Relaxed surfaces of LiAlNi3O5 (Cm)

Miller indices refer to the conventional cell with roughly a = 9.3 Å, b = 4.1 Å, c = 6.6 Å, beta = 135.0°. A slab's termination, or an adsorbate's site, needn't be the most stable one. Unless it was free, the lattice is the bulk crystal's, which may come from another functional.

A (010) slab (10 Al, 10 Li, 30 Ni and 50 O atoms), relaxed in r2SCAN+U:
100
Lattice="6.4573 0 0 0.0298 13.1153 0 0 0 22.2646" pbc="T T F"
Ni 4.533 0.665 7.031
O 2.502 1.099 7.007
Ni 0.681 1.948 7.04
Li 3.25 3.327 7.034
O 1.321 4.106 7.015
Ni 5.801 4.61 7.038
O 3.782 5.355 7.019
O 0.145 6.497 6.97
Ni 4.548 7.223 7.031
O 2.517 7.657 7.007
Ni 0.696 8.505 7.04
Li 3.265 9.884 7.034
O 1.336 10.664 7.015
Ni 5.816 11.168 7.038
O 3.797 11.912 7.019
O 0.16 13.054 6.97
O 5.232 2.601 7.133
O 5.247 9.159 7.133
Al 1.93 5.879 7.197
Al 1.945 12.437 7.197
Al 5.143 2.616 9.046
Al 5.158 9.174 9.046
Li 6.427 0.019 9.097
O 4.555 0.793 9.076
Ni 2.569 1.344 9.072
O 0.554 2.038 9.086
O 3.355 3.227 9.084
Ni 1.341 3.913 9.073
O 5.763 4.425 9.081
Ni 3.906 5.228 9.079
O 1.964 5.893 9.109
Li 6.442 6.577 9.097
O 4.57 7.35 9.076
Ni 2.584 7.902 9.072
O 0.568 8.596 9.086
O 3.37 9.784 9.084
Ni 1.356 10.471 9.073
O 5.778 10.983 9.081
Ni 3.921 11.786 9.079
O 1.979 12.451 9.109
Ni 4.559 0.656 11.13
O 2.517 1.134 11.131
Ni 0.659 1.946 11.134
O 5.204 2.612 11.132
Li 3.24 3.293 11.131
O 1.333 4.08 11.131
Ni 5.798 4.607 11.132
O 3.772 5.336 11.134
Al 1.912 5.892 11.132
O 0.13 6.498 11.132
Ni 4.574 7.214 11.13
O 2.532 7.691 11.131
Ni 0.674 8.504 11.134
O 5.219 9.17 11.132
Li 3.255 9.851 11.131
O 1.348 10.637 11.131
Ni 5.813 11.165 11.132
O 3.787 11.894 11.134
Al 1.927 12.45 11.132
O 0.145 13.056 11.132
Li 6.422 0.019 13.166
O 4.552 0.793 13.184
Ni 2.566 1.344 13.19
O 0.55 2.039 13.184
Al 5.139 2.617 13.217
O 3.351 3.227 13.179
Ni 1.337 3.913 13.186
O 5.76 4.425 13.182
Ni 3.903 5.228 13.191
O 1.96 5.893 13.155
Li 6.437 6.577 13.166
O 4.567 7.351 13.184
Ni 2.581 7.902 13.19
O 0.565 8.596 13.184
Al 5.154 9.174 13.217
O 3.366 9.785 13.179
Ni 1.352 10.471 13.186
O 5.775 10.983 13.182
Ni 3.918 11.786 13.191
O 1.975 12.451 13.155
O 5.222 2.601 15.13
Al 1.921 5.879 15.066
O 5.237 9.159 15.13
Al 1.936 12.436 15.066
Ni 4.522 0.666 15.229
Ni 0.669 1.946 15.228
Li 3.241 3.325 15.229
O 1.311 4.107 15.246
Ni 5.789 4.611 15.226
O 3.774 5.354 15.249
Ni 4.537 7.223 15.229
Ni 0.684 8.504 15.228
Li 3.256 9.883 15.229
O 1.326 10.665 15.246
Ni 5.804 11.169 15.226
O 3.788 11.911 15.249
O 2.493 1.098 15.255
O 0.136 6.496 15.294
O 2.508 7.656 15.255
O 0.151 13.054 15.294

A (40-1) slab (12 Al, 12 Li, 36 Ni and 60 O atoms), relaxed in r2SCAN+U with the first 40 atoms held:
120
Lattice="8.2007 0 0 -2.053 10.3598 0 0 0 24.549" pbc="T T F"
O 0.008 6.29 11.117
O 4.108 6.29 11.117
Ni 0.008 0.1 11.208
Ni 4.109 0.1 11.208
O 0.009 2.164 11.225
O 4.109 2.164 11.225
Ni 0.009 8.363 11.238
Ni 4.11 8.363 11.238
O 2.058 0.244 11.265
O 6.159 0.244 11.265
Al 2.059 2.147 11.283
Al 6.16 2.147 11.283
O 2.058 4.046 11.261
O 6.159 4.046 11.261
Ni 0.009 4.25 11.279
Ni 4.109 4.25 11.279
Li 2.058 6.321 11.259
Li 6.159 6.321 11.259
O 2.06 8.427 11.388
O 6.16 8.427 11.388
O 2.061 2.161 13.161
O 6.161 2.161 13.161
Ni 2.061 0.121 13.323
Ni 6.162 0.121 13.323
Li 0.011 2.192 13.302
Li 4.111 2.192 13.302
Ni 2.062 4.234 13.282
Ni 6.163 4.234 13.282
Ni 0.008 6.331 13.252
Ni 4.108 6.331 13.252
O 2.058 6.476 13.308
O 6.159 6.476 13.308
O 0.009 8.395 13.269
Al 2.059 8.378 13.326
O 4.109 8.395 13.269
Al 6.159 8.378 13.326
O 2.058 10.277 13.305
O 6.159 10.277 13.305
O 0.013 4.298 13.432
O 4.113 4.298 13.432
O 2.089 0.065 7.132
O 6.189 0.065 7.132
O 0.01 1.872 7.117
O 4.111 1.872 7.117
Li 0.003 4.196 7.113
O 2.053 4.154 7.105
Li 4.103 4.196 7.113
O 6.153 4.154 7.105
Ni 2.052 6.139 7.134
Ni 6.152 6.139 7.134
O 2.057 8.591 7.105
O 6.158 8.591 7.105
Ni 2.051 2.144 7.159
Ni 6.151 2.144 7.159
Ni -0.001 8.389 7.178
Ni 4.099 8.389 7.178
O 0.003 6.357 7.3
O 4.103 6.357 7.3
Al 4.049 0.063 7.35
Al 8.149 0.063 7.35
Ni 2.056 4.218 9.143
Ni 6.156 4.218 9.143
O 0.01 0.051 9.152
Li 2.048 0.113 9.245
O 4.111 0.051 9.152
Li 6.148 0.113 9.245
Ni 0.012 2.159 9.177
Ni 4.112 2.159 9.177
O 0.005 4.366 9.229
O 4.106 4.366 9.229
Al 0.006 6.264 9.216
O 2.056 6.309 9.15
Al 4.106 6.264 9.216
O 6.157 6.309 9.15
O 0.008 8.183 9.223
O 4.108 8.183 9.223
Ni 2.058 8.363 9.227
Ni 6.158 8.363 9.227
O 2.063 2.178 9.332
O 6.163 2.178 9.332
O 2.061 8.409 15.212
O 6.161 8.409 15.212
Ni 0.016 0.11 15.304
Ni 4.116 0.11 15.304
Ni 2.061 2.212 15.32
Ni 6.162 2.212 15.32
O 2.062 4.253 15.315
O 6.162 4.253 15.315
Li 0.011 8.347 15.344
Li 4.111 8.347 15.344
O 2.066 0.165 15.404
O 6.167 0.165 15.404
O 0.01 2.331 15.373
O 4.111 2.331 15.373
Al 0.011 4.257 15.386
Al 4.112 4.257 15.386
O 0.01 6.167 15.371
O 4.11 6.167 15.371
Ni 2.06 6.354 15.386
Ni 6.16 6.354 15.386
Al 2.066 0.098 17.234
Al 6.167 0.098 17.234
O 0.014 4.259 17.243
O 4.114 4.259 17.243
Ni 2.063 8.427 17.331
Ni 6.164 8.427 17.331
O 0.016 0.127 17.364
O 4.116 0.127 17.364
Ni 0.017 2.229 17.419
Ni 4.117 2.229 17.419
Li 2.064 4.375 17.408
Li 6.165 4.375 17.408
Ni 0.015 6.305 17.414
Ni 4.116 6.305 17.414
O 2.066 6.445 17.443
O 6.166 6.445 17.443
O 2.065 1.902 17.491
O 6.166 1.902 17.491
O 0.013 8.659 17.493
O 4.114 8.659 17.493

A (20-3) slab (10 Al, 10 Li, 30 Ni and 50 O atoms), relaxed in r2SCAN+U with the first 20 atoms held:
100
Lattice="8.2007 0 0 -2.0583 10.2189 0 0 0 22.6896" pbc="T T F"
O -0.005 8.198 11.174
O 4.095 8.198 11.174
Ni 2.049 0.001 11.346
Ni 6.149 0.001 11.346
Al -0.001 2.089 11.346
Al 4.1 2.089 11.346
O -0.002 3.968 11.347
O 4.098 3.968 11.347
O -0.002 0.151 11.409
O 4.099 0.151 11.409
O 2.049 2.032 11.364
O 6.15 2.032 11.364
Li 2.048 4.109 11.376
Li 6.148 4.109 11.376
Ni -0.003 6.103 11.371
Ni 4.098 6.103 11.371
Ni 2.044 8.218 11.377
Ni 6.145 8.218 11.377
O 2.047 6.16 11.516
O 6.148 6.16 11.516
O 2.041 10.209 7.087
O 6.142 10.209 7.087
O 2.046 2.239 7.188
O 6.146 2.239 7.188
O -0.005 4.016 7.244
O 4.096 4.016 7.244
O 2.044 5.94 7.18
O 6.145 5.94 7.18
Li -0.006 6.106 7.205
Li 4.095 6.106 7.205
Ni 2.044 8.11 7.225
Ni 6.144 8.11 7.225
Ni -0.011 10.206 7.237
Ni 4.089 10.206 7.237
Ni -0.007 2.004 7.263
Ni 4.093 2.004 7.263
Al 2.047 4.134 7.364
Al 6.147 4.134 7.364
O -0.006 8.183 7.386
O 4.095 8.183 7.386
O 2.048 4.083 9.194
O 6.148 4.083 9.194
Li 2.042 10.214 9.242
Li 6.142 10.214 9.242
Ni 2.05 1.984 9.301
Ni 6.151 1.984 9.301
Ni -0.003 4.119 9.328
Ni 4.098 4.119 9.328
Ni 2.044 6.126 9.272
Ni 6.144 6.126 9.272
O -0.007 6.267 9.345
O 4.093 6.267 9.345
O 2.044 8.148 9.278
O 6.144 8.148 9.278
Al -0.007 8.206 9.268
Al 4.094 8.206 9.268
O -0.008 10.098 9.268
O 4.092 10.098 9.268
O 0.001 2.053 9.429
O 4.102 2.053 9.429
O 0 2.077 13.234
O 4.1 2.077 13.234
O -0.004 6.159 13.449
Al 2.046 6.186 13.434
O 4.097 6.159 13.449
Al 6.147 6.186 13.434
O 2.045 8.062 13.419
O 6.145 8.062 13.419
Li -0.005 8.205 13.434
Li 4.095 8.205 13.434
Ni -2.056 10.213 13.43
Ni 2.045 10.213 13.43
O 2.053 0.031 13.507
O 6.153 0.031 13.507
Ni 2.05 2.108 13.46
Ni 6.15 2.108 13.46
Ni -0.005 4.103 13.459
Ni 4.095 4.103 13.459
O 2.044 4.26 13.506
O 6.145 4.26 13.506
Al 2.05 0.073 15.353
Al 6.15 0.073 15.353
O 2.048 6.198 15.357
O 6.149 6.198 15.357
O 0.003 0.013 15.477
O 4.103 0.013 15.477
O 2.051 1.897 15.522
O 6.151 1.897 15.522
Ni 2.05 4.024 15.533
Ni 6.15 4.024 15.533
Ni -0.003 6.2 15.499
Ni 4.097 6.2 15.499
Ni 2.043 8.25 15.471
Ni 6.144 8.25 15.471
Li 0 2.079 15.576
Li 4.101 2.079 15.576
O 0 4.186 15.557
O 4.1 4.186 15.557
O -0.006 8.448 15.652
O 4.094 8.448 15.652
